Relaxed crystal structures

NaPbLuO4 (Pmc21), relaxed in r2SCAN:
{"group": "Pmc2_1", "cell": {"a": 3.355, "b": 5.704, "c": 9.624}, "sites": [["Pb", "2a", 0, 0.7326, 0], ["Lu", "2b", 0.5, 0.8258, 0.6799], ["Na", "2b", 0.5, 0.6844, 0.3196], ["O", "2b", 0.5, 0.9746, 0.9551], ["O", "2b", 0.5, 0.4863, 0.046], ["O", "2a", 0, 0.915, 0.1927], ["O", "2a", 0, 0.6319, 0.7864]]}

NaPbLaO4 (Pmc21), relaxed in r2SCAN:
{"group": "Pmc2_1", "cell": {"a": 3.507, "b": 5.974, "c": 9.877}, "sites": [["Pb", "2a", 0, 0.7309, 0], ["La", "2b", 0.5, 0.829, 0.6801], ["Na", "2b", 0.5, 0.6791, 0.3201], ["O", "2b", 0.5, 0.9612, 0.9487], ["O", "2b", 0.5, 0.5032, 0.0427], ["O", "2a", 0, 0.8889, 0.1925], ["O", "2a", 0, 0.6246, 0.795]]}

PbCd4HfO8 (P2/m), relaxed in r2SCAN:
{"group": "P2/m", "cell": {"a": 5.608, "b": 3.255, "c": 10.081, "beta": 90.57}, "sites": [["Pb", "1a", 0, 0, 0], ["Hf", "1g", 0.5, 0, 0.5], ["Cd", "2n", 0.0569, 0.5, 0.6764], ["Cd", "2n", 0.5569, 0.5, 0.8207], ["O", "2n", 0.25, 0.5, 0.9612], ["O", "2n", 0.7294, 0.5, 0.5429], ["O", "2m", 0.1447, 0, 0.1998], ["O", "2m", 0.6433, 0, 0.3094]]}

LiPbLuO4 (Cmc21), relaxed in r2SCAN:
{"group": "Cmc2_1", "cell": {"a": 3.195, "b": 10.41, "c": 10.112}, "sites": [["Pb", "4a", 0, 0.1283, 0.073], ["Li", "4a", 0, 0.1379, 0.4324], ["Lu", "4a", 0, 0.3919, 0.2499], ["O", "4a", 0, 0.0398, 0.2629], ["O", "4a", 0, 0.4907, 0.0302], ["O", "4a", 0, 0.2234, 0.6208], ["O", "4a", 0, 0.2013, 0.88]]}

LiPbLuO4 (Cc), relaxed in r2SCAN:
{"group": "Cc", "cell": {"a": 3.209, "b": 10.448, "c": 10.088, "beta": 90.23}, "sites": [["Pb", "4a", 0, 0.1286, 0.073], ["Li", "4a", 0.1461, 0.1378, 0.4282], ["Lu", "4a", -0.005, 0.3925, 0.2487], ["O", "4a", 0.0016, 0.0406, 0.2638], ["O", "4a", -0.0066, 0.4925, 0.0319], ["O", "4a", 0.0086, 0.2229, 0.619], ["O", "4a", -0.0147, 0.1991, 0.8785]]}

PbMgCdO4 (Cmc21), relaxed in r2SCAN:
{"group": "Cmc2_1", "cell": {"a": 3.164, "b": 10.353, "c": 10.363}, "sites": [["Pb", "4a", 0, 0.1324, 0.073], ["Mg", "4a", 0, 0.1353, 0.4286], ["Cd", "4a", 0, 0.3873, 0.2629], ["O", "4a", 0, 0.044, 0.2549], ["O", "4a", 0, 0.4991, -0.0033], ["O", "4a", 0, 0.2228, 0.6139], ["O", "4a", 0, 0.2319, 0.8907]]}

PbZn2O4 (Fd-3m), relaxed in r2SCAN:
{"group": "Fd-3m", "origin": 2, "cell": {"a": 8.797}, "sites": [["Pb", "8a", 0.125, 0.125, 0.125], ["Zn", "16d", 0.5, 0.5, 0.5], ["O", "32e", 0.2619, 0.2619, 0.2619]]}

PbZn2O4 (Cmmm), relaxed in r2SCAN:
{"group": "Cmmm", "cell": {"a": 6.005, "b": 8.943, "c": 3.198}, "sites": [["Pb", "2a", 0, 0, 0], ["Zn", "4f", 0.25, 0.25, 0.5], ["O", "4h", 0.2409, 0, 0.5], ["O", "4i", 0, 0.2414, 0]]}

PbZn2O4 (Imma), relaxed in r2SCAN:
{"group": "Imma", "cell": {"a": 6.118, "b": 6.447, "c": 8.714}, "sites": [["Zn", "4e", 0, 0.25, 0.1381], ["Pb", "4b", 0, 0, 0.5], ["Zn", "4d", 0.25, 0.25, 0.75], ["O", "8h", 0, 0.9817, 0.2556], ["O", "8i", 0.2553, 0.25, 0.9943]]}

PbHgCdO4 (Pmc21), relaxed in r2SCAN:
{"group": "Pmc2_1", "cell": {"a": 3.332, "b": 5.745, "c": 10.104}, "sites": [["Pb", "2a", 0, 0.7493, 0], ["Cd", "2b", 0.5, 0.8125, 0.6757], ["Hg", "2b", 0.5, 0.6886, 0.324], ["O", "2b", 0.5, 0.9947, 0.9661], ["O", "2b", 0.5, 0.5047, 0.039], ["O", "2a", 0, 0.8946, 0.197], ["O", "2a", 0, 0.6233, 0.7987]]}

PbZn4HfO8 (C2/m), relaxed in r2SCAN:
{"group": "I2/m", "cell": {"a": 6.371, "b": 6.08, "c": 8.68, "beta": 89.35}, "sites": [["Zn", "4i", 0.2544, 0, 0.1369], ["Pb", "2c", 0, 0, 0.5], ["Hf", "2b", 0.5, 0, 0.5], ["Zn", "4f", 0.25, 0.25, 0.75], ["O", "4i", 0.9792, 0, 0.2573], ["O", "4i", 0.5139, 0, 0.2611], ["O", "8j", 0.2388, 0.2612, 0.9979]]}

PbZn3Ga2O8 (C2/m), relaxed in r2SCAN:
{"group": "I2/m", "cell": {"a": 6.083, "b": 6.006, "c": 8.642, "beta": 88.34}, "sites": [["Zn", "4i", 0.264, 0, 0.1237], ["Pb", "2c", 0, 0, 0.5], ["Zn", "2b", 0.5, 0, 0.5], ["Ga", "4f", 0.25, 0.25, 0.75], ["O", "4i", 0.9777, 0, 0.2484], ["O", "4i", 0.531, 0, 0.255], ["O", "8j", 0.2454, 0.257, 0.9811]]}
